Relaxed structures from a DFT study of interstitial H in TiO2 (I41/amd)

They can include metastable forms and reference structures, such as a clean host or a free molecule. Learned potentials proposed many of the starting structures, and made any amorphous part.

A periodic cell (HO108Ti54, charge +1), relaxed in HSE06:
163
Lattice="-3.7593 7.5187 9.5863 -7.5187 3.7593 -9.5863 -13.1577 -1.8797 4.7931" pbc="T T T"
Ti -9.399 3.754 -7.193
O -11.273 3.752 -6.766
O -7.519 3.766 -6.763
O -13.156 3.751 -5.211
O -9.396 3.758 -5.206
Ti -15.029 3.764 -4.786
Ti -11.27 3.77 -4.792
Ti -7.527 3.797 -4.796
O -18.795 1.877 -4.375
O -15.038 1.878 -4.374
O -11.276 1.879 -4.365
O -7.518 1.88 -4.359
O -3.763 1.88 -4.365
O -11.281 5.637 -4.373
O -7.515 5.644 -4.373
O -18.797 3.758 -2.821
O -15.043 3.76 -2.819
O -11.257 3.757 -2.81
O -7.521 3.766 -2.812
O -11.281 7.52 -2.817
Ti -7.517 1.865 -2.48
Ti -18.798 1.874 -2.406
Ti -15.042 1.875 -2.413
Ti -11.284 1.874 -2.425
Ti -3.752 1.875 -2.424
Ti -15.038 5.641 -2.397
Ti -11.28 5.642 -2.395
Ti -7.519 5.648 -2.388
O -16.924 1.878 -1.976
O -13.162 1.884 -1.98
O -16.918 5.639 -1.978
O -13.158 5.635 -1.979
O -9.399 5.659 -1.971
O -9.382 1.84 -1.936
O -5.658 1.838 -1.934
O -18.802 1.877 -0.416
O -15.053 1.877 -0.42
O -11.313 1.872 -0.408
O -3.727 1.87 -0.406
O -18.795 5.638 -0.42
O -15.04 5.641 -0.423
O -11.284 5.646 -0.418
O -7.52 5.558 -0.413
O -11.277 9.39 -0.421
O -7.519 2.179 -0.323
H -7.518 3.141 -0.191
Ti -16.947 1.89 0.001
Ti -13.227 1.888 0.006
Ti -9.549 1.856 0.027
Ti -5.492 1.851 0.03
Ti -16.919 5.64 -0.001
Ti -13.166 5.643 -0.001
Ti -9.416 5.643 0.003
Ti -20.677 5.653 -0.002
Ti -13.158 9.399 -0.003
Ti -9.401 9.395 -0.004
O -13.169 0.001 0.419
O -9.334 0.016 0.403
O -5.701 0.014 0.406
O -1.864 0 0.423
O -16.917 3.759 0.421
O -13.169 3.761 0.417
O -9.438 3.763 0.428
O -5.601 3.761 0.431
O -16.914 7.521 0.416
O -13.167 7.522 0.419
O -9.381 7.515 0.419
O -16.946 1.878 1.983
O -13.168 1.882 1.974
O -9.447 1.876 1.987
O -5.587 1.874 1.991
O -1.872 1.88 1.978
O -20.676 5.646 1.979
O -16.917 5.644 1.975
O -13.164 5.641 1.975
O -9.397 5.641 1.984
O -5.644 5.641 1.985
O -16.909 9.405 1.968
O -13.153 9.398 1.978
O -9.409 9.397 1.974
Ti -13.154 -0.003 2.378
Ti -9.39 0 2.403
Ti -5.643 -0.003 2.409
Ti -16.918 3.764 2.4
Ti -13.162 3.764 2.396
Ti -9.405 3.768 2.405
Ti -5.628 3.765 2.406
Ti -20.677 7.524 2.4
Ti -16.918 7.52 2.397
Ti -13.162 7.521 2.394
Ti -9.393 7.52 2.399
O -15.039 0.002 2.815
O -11.277 -0.008 2.811
O -7.515 0.016 2.818
O -7.518 3.738 2.803
O -18.799 3.78 2.823
O -15.042 3.758 2.816
O -11.286 3.766 2.818
O -3.752 3.77 2.822
O -22.557 7.524 2.815
O -18.796 7.531 2.813
O -15.038 7.523 2.818
O -11.28 7.512 2.821
O -7.521 7.524 2.819
O -13.147 0 4.371
O -9.394 -0.007 4.37
O -16.915 3.761 4.375
O -13.16 3.756 4.373
O -9.399 3.761 4.372
O -5.638 3.763 4.375
O -20.676 7.522 4.368
O -16.918 7.514 4.372
O -13.158 7.52 4.376
O -9.4 7.521 4.376
Ti -14.975 0.002 4.802
Ti -11.259 -0.004 4.79
Ti -11.283 3.743 4.788
Ti -18.785 3.762 4.798
Ti -15.035 3.756 4.795
Ti -7.518 3.755 4.787
Ti -3.756 3.765 4.795
Ti -18.798 7.514 4.79
Ti -15.039 7.506 4.79
Ti -11.282 7.481 4.781
Ti -7.521 7.506 4.791
O -15.029 1.878 5.214
O -11.272 1.875 5.207
O -7.517 1.879 5.209
O -18.81 5.635 5.211
O -15.034 5.638 5.211
O -11.278 5.636 5.208
O -7.519 5.637 5.208
O -3.752 5.64 5.21
O -15.037 3.76 6.77
O -11.281 3.754 6.765
O -7.518 3.759 6.765
O -18.798 7.517 6.767
O -15.043 7.517 6.769
O -11.28 7.512 6.78
O -7.52 7.516 6.768
Ti -15.034 1.88 7.193
Ti -11.275 1.872 7.191
Ti -18.796 5.638 7.193
Ti -15.036 5.636 7.191
Ti -11.276 5.621 7.192
Ti -7.518 5.635 7.189
Ti -3.759 5.639 7.189
O -13.156 1.883 7.612
O -16.918 5.636 7.61
O -13.158 5.636 7.606
O -9.398 5.632 7.606
O -5.641 5.637 7.611
O -15.034 1.875 9.171
O -18.798 5.639 9.167
O -11.278 5.619 9.16
O -15.033 5.66 9.169
O -7.523 5.66 9.168
Ti -16.92 5.637 9.584
Ti -13.157 5.633 9.579
Ti -9.4 5.628 9.581
O -13.159 3.763 10.001
O -16.923 5.638 11.561
O -13.163 5.648 11.551

A periodic cell (HO108Ti54, charge +1), relaxed in DD-r2SCAN (16.6% exact exchange):
163
Lattice="-3.7584 7.5168 9.5413 -7.5168 3.7584 -9.5413 -13.1544 -1.8792 4.7706" pbc="T T T"
Ti -9.397 3.753 -7.158
O -11.27 3.751 -6.74
O -7.518 3.765 -6.737
O -13.152 3.75 -5.177
O -9.394 3.757 -5.173
Ti -15.025 3.763 -4.76
Ti -11.267 3.768 -4.768
Ti -7.524 3.795 -4.771
O -18.791 1.877 -4.359
O -15.034 1.878 -4.358
O -11.273 1.878 -4.35
O -11.279 5.636 -4.357
O -7.513 5.643 -4.356
O -7.516 1.879 -4.344
O -3.761 1.88 -4.35
O -18.792 3.757 -2.799
O -15.04 3.759 -2.796
O -11.254 3.756 -2.788
O -7.519 3.765 -2.789
O -11.279 7.518 -2.795
Ti -7.516 1.864 -2.464
Ti -18.795 1.874 -2.392
Ti -15.04 1.875 -2.399
Ti -11.283 1.874 -2.411
Ti -3.75 1.875 -2.41
Ti -15.034 5.64 -2.383
Ti -11.277 5.641 -2.382
Ti -7.517 5.646 -2.375
O -16.92 1.877 -1.972
O -13.159 1.885 -1.975
O -16.914 5.638 -1.974
O -13.155 5.633 -1.975
O -9.396 5.658 -1.966
O -9.38 1.84 -1.931
O -5.656 1.84 -1.93
O -18.798 1.876 -0.406
O -15.05 1.877 -0.41
O -11.31 1.869 -0.398
O -3.726 1.867 -0.396
O -18.791 5.638 -0.409
O -15.036 5.639 -0.412
O -11.281 5.646 -0.407
O -7.518 5.552 -0.401
O -11.274 9.387 -0.41
O -7.517 2.181 -0.313
H -7.516 3.141 -0.187
Ti -16.942 1.889 0.003
Ti -13.222 1.888 0.007
Ti -9.543 1.856 0.029
Ti -5.493 1.851 0.032
Ti -16.915 5.639 0.001
Ti -13.163 5.642 0.001
Ti -9.413 5.641 0.005
Ti -20.671 5.651 0.001
Ti -13.154 9.397 -0.001
Ti -9.399 9.393 -0.002
O -13.167 0.002 0.412
O -9.324 0.017 0.396
O -5.707 0.015 0.4
O -1.862 0 0.416
O -16.913 3.758 0.415
O -13.163 3.76 0.41
O -9.439 3.761 0.421
O -5.595 3.76 0.424
O -16.908 7.519 0.409
O -13.165 7.52 0.412
O -9.376 7.513 0.412
O -16.942 1.878 1.982
O -13.163 1.882 1.973
O -9.445 1.875 1.987
O -5.585 1.874 1.99
O -1.872 1.88 1.977
O -20.671 5.644 1.979
O -16.913 5.642 1.975
O -13.161 5.64 1.974
O -9.394 5.64 1.984
O -5.644 5.64 1.984
O -16.904 9.403 1.967
O -13.15 9.396 1.977
O -9.407 9.395 1.974
Ti -13.149 -0.002 2.37
Ti -9.386 0 2.394
Ti -5.641 -0.003 2.4
Ti -16.913 3.764 2.39
Ti -13.158 3.763 2.387
Ti -9.403 3.766 2.396
Ti -5.626 3.764 2.397
Ti -20.672 7.522 2.39
Ti -16.913 7.519 2.387
Ti -13.158 7.519 2.385
Ti -9.391 7.519 2.39
O -15.035 0.003 2.797
O -11.274 -0.009 2.792
O -7.513 0.017 2.801
O -7.516 3.735 2.784
O -18.794 3.779 2.805
O -15.038 3.756 2.798
O -11.283 3.766 2.8
O -3.751 3.77 2.804
O -22.551 7.522 2.796
O -18.791 7.529 2.794
O -15.034 7.521 2.8
O -11.276 7.51 2.802
O -7.518 7.523 2.801
O -13.143 0.001 4.359
O -9.391 -0.007 4.358
O -16.91 3.762 4.364
O -13.156 3.755 4.362
O -9.396 3.76 4.361
O -5.637 3.763 4.363
O -20.671 7.521 4.357
O -16.914 7.512 4.36
O -13.154 7.519 4.364
O -9.398 7.52 4.364
Ti -14.972 0.002 4.781
Ti -11.257 -0.004 4.769
Ti -11.28 3.742 4.768
Ti -18.78 3.761 4.778
Ti -15.031 3.755 4.775
Ti -7.516 3.755 4.767
Ti -3.754 3.764 4.775
Ti -18.794 7.513 4.769
Ti -15.035 7.504 4.77
Ti -11.278 7.48 4.76
Ti -7.518 7.505 4.771
O -15.027 1.878 5.185
O -11.269 1.875 5.178
O -7.514 1.879 5.181
O -18.808 5.634 5.181
O -15.029 5.637 5.182
O -11.275 5.634 5.179
O -7.518 5.636 5.179
O -3.75 5.639 5.181
O -15.032 3.759 6.747
O -11.279 3.753 6.742
O -7.516 3.758 6.742
O -18.792 7.515 6.744
O -15.039 7.515 6.746
O -7.517 7.514 6.745
O -11.276 7.51 6.758
Ti -15.031 1.879 7.161
Ti -11.273 1.872 7.16
Ti -18.791 5.637 7.161
Ti -15.032 5.635 7.159
Ti -11.274 5.619 7.16
Ti -7.516 5.635 7.157
Ti -3.759 5.638 7.158
O -13.153 1.882 7.572
O -16.913 5.633 7.57
O -13.155 5.636 7.565
O -9.396 5.632 7.565
O -5.639 5.636 7.57
O -15.03 1.874 9.137
O -18.793 5.637 9.133
O -11.275 5.613 9.126
O -15.029 5.661 9.135
O -7.521 5.661 9.134
Ti -16.915 5.636 9.541
Ti -13.153 5.632 9.537
Ti -9.398 5.627 9.538
O -13.158 3.762 9.95
O -16.918 5.637 11.516
O -13.159 5.646 11.506

A periodic cell (HO108Ti54, charge +1), relaxed in r2SCAN:
163
Lattice="-3.7774 7.5549 9.5809 -7.5549 3.7774 -9.5809 -13.221 -1.8887 4.7904" pbc="T T T"
Ti -9.443 3.772 -7.188
O -11.328 3.771 -6.771
O -7.556 3.784 -6.768
O -13.219 3.768 -5.195
O -9.441 3.775 -5.191
Ti -15.101 3.783 -4.779
Ti -11.324 3.788 -4.787
Ti -7.563 3.815 -4.79
O -18.886 1.886 -4.381
O -15.11 1.887 -4.38
O -11.33 1.888 -4.371
O -7.554 1.888 -4.366
O -3.779 1.89 -4.371
O -11.336 5.664 -4.378
O -7.55 5.671 -4.378
O -18.888 3.776 -2.807
O -15.117 3.778 -2.804
O -11.31 3.775 -2.796
O -7.558 3.784 -2.798
O -11.337 7.557 -2.804
Ti -7.553 1.871 -2.476
Ti -18.889 1.882 -2.403
Ti -15.115 1.884 -2.409
Ti -11.338 1.883 -2.421
Ti -3.77 1.885 -2.42
Ti -15.11 5.669 -2.393
Ti -11.333 5.67 -2.392
Ti -7.554 5.674 -2.385
O -17.006 1.886 -1.983
O -13.226 1.895 -1.986
O -17 5.667 -1.985
O -13.222 5.661 -1.987
O -9.444 5.688 -1.977
O -9.427 1.849 -1.942
O -5.685 1.848 -1.94
O -18.893 1.885 -0.404
O -15.126 1.886 -0.408
O -11.368 1.877 -0.396
O -3.744 1.875 -0.394
O -7.556 5.576 -0.399
O -18.886 5.666 -0.407
O -15.112 5.667 -0.411
O -11.338 5.676 -0.406
O -11.331 9.433 -0.408
O -7.555 2.197 -0.315
H -7.554 3.164 -0.193
Ti -17.029 1.899 0.003
Ti -13.289 1.898 0.007
Ti -9.591 1.865 0.029
Ti -5.522 1.86 0.031
Ti -20.777 5.681 0.001
Ti -17.001 5.668 0.001
Ti -13.229 5.671 0.001
Ti -9.461 5.669 0.006
Ti -13.222 9.445 -0.001
Ti -9.447 9.44 -0.003
O -13.233 0.002 0.411
O -9.366 0.017 0.394
O -5.74 0.015 0.398
O -1.87 0 0.414
O -16.998 3.777 0.413
O -13.229 3.779 0.408
O -9.49 3.781 0.42
O -5.619 3.779 0.423
O -16.993 7.557 0.408
O -13.232 7.558 0.41
O -9.422 7.551 0.411
O -17.029 1.888 1.995
O -13.23 1.892 1.985
O -9.492 1.885 1.999
O -5.615 1.883 2.002
O -1.883 1.889 1.989
O -20.776 5.673 1.991
O -16.999 5.671 1.986
O -13.228 5.668 1.986
O -9.441 5.668 1.996
O -5.674 5.668 1.996
O -13.217 9.443 1.989
O -9.456 9.442 1.985
O -16.989 9.451 1.978
Ti -13.215 -0.003 2.379
Ti -9.433 0 2.404
Ti -5.67 -0.003 2.411
Ti -16.999 3.782 2.401
Ti -13.224 3.782 2.397
Ti -9.45 3.785 2.405
Ti -5.654 3.782 2.406
Ti -20.777 7.56 2.4
Ti -16.999 7.556 2.397
Ti -13.225 7.557 2.395
Ti -9.437 7.556 2.4
O -15.111 0.004 2.806
O -11.331 -0.008 2.8
O -7.551 0.016 2.81
O -18.89 3.8 2.814
O -15.114 3.776 2.806
O -11.34 3.786 2.809
O -7.554 3.754 2.792
O -3.77 3.789 2.813
O -11.334 7.548 2.811
O -22.666 7.561 2.805
O -18.887 7.568 2.802
O -15.11 7.56 2.808
O -7.556 7.562 2.809
O -13.209 0.001 4.38
O -9.438 -0.008 4.38
O -16.996 3.782 4.385
O -13.223 3.774 4.383
O -9.444 3.779 4.382
O -5.665 3.782 4.385
O -17 7.55 4.382
O -20.776 7.56 4.378
O -13.221 7.557 4.386
O -9.445 7.558 4.386
Ti -15.048 0.002 4.8
Ti -11.314 -0.004 4.789
Ti -18.876 3.779 4.798
Ti -15.108 3.774 4.795
Ti -11.337 3.761 4.788
Ti -7.555 3.774 4.786
Ti -3.774 3.783 4.795
Ti -15.112 7.543 4.79
Ti -11.336 7.518 4.779
Ti -7.557 7.543 4.791
Ti -18.889 7.551 4.789
O -15.103 1.887 5.203
O -11.325 1.884 5.196
O -7.552 1.888 5.198
O -18.904 5.662 5.199
O -15.105 5.666 5.201
O -11.332 5.662 5.198
O -7.555 5.664 5.196
O -3.768 5.668 5.199
O -15.108 3.778 6.779
O -11.337 3.771 6.773
O -7.555 3.777 6.774
O -11.334 7.548 6.791
O -18.887 7.553 6.775
O -15.117 7.553 6.778
O -7.555 7.552 6.776
Ti -15.106 1.888 7.191
Ti -11.33 1.88 7.19
Ti -11.33 5.646 7.19
Ti -18.885 5.665 7.191
Ti -15.108 5.663 7.189
Ti -7.554 5.663 7.187
Ti -3.777 5.666 7.188
O -13.219 1.892 7.6
O -16.999 5.661 7.598
O -13.222 5.665 7.593
O -9.443 5.661 7.593
O -5.668 5.665 7.599
O -15.106 1.882 9.178
O -11.332 5.638 9.167
O -18.888 5.666 9.174
O -15.105 5.691 9.177
O -7.56 5.691 9.176
Ti -17.001 5.665 9.58
Ti -13.219 5.661 9.576
Ti -9.447 5.656 9.578
O -13.224 3.781 9.987
O -17.005 5.666 11.567
O -13.227 5.675 11.557
